Relaxed crystal structures

CaTiO3 (Pnma), relaxed in LDA:
{"group": "Pnma", "cell": {"a": 5.388, "b": 7.512, "c": 5.277}, "sites": [["Ca", "4c", 0.0466, 0.25, 0.4898], ["Ti", "4a", 0, 0, 0], ["O", "4c", 0.4791, 0.25, 0.5814], ["O", "8d", 0.2081, 0.5428, 0.7074]]}

LiSbO3 (Pnma), relaxed in r2SCAN:
{"group": "Pnma", "cell": {"a": 5.313, "b": 7.481, "c": 5.145}, "sites": [["Li", "4c", 0.0242, 0.25, 0.5004], ["Sb", "4a", 0, 0, 0], ["O", "4c", 0.4496, 0.25, 0.6239], ["O", "8d", 0.185, 0.5633, 0.6787]]}

Na2MgO2 (Pnma), relaxed in r2SCAN:
{"group": "Pnma", "cell": {"a": 5.86, "b": 7.28, "c": 5.986}, "sites": [["O", "4c", 0.0743, 0.25, 0.5817], ["O", "4a", 0, 0, 0], ["Mg", "4c", 0.4189, 0.25, 0.6218], ["Na", "8d", 0.1466, 0.5616, 0.6507]]}

LiAsO3 (Pnma), relaxed in r2SCAN:
{"group": "Pnma", "cell": {"a": 4.964, "b": 7.01, "c": 4.847}, "sites": [["Li", "4c", 0.047, 0.25, 0.493], ["As", "4a", 0, 0, 0], ["O", "4c", 0.4571, 0.25, 0.6149], ["O", "8d", 0.1938, 0.5588, 0.6859]]}
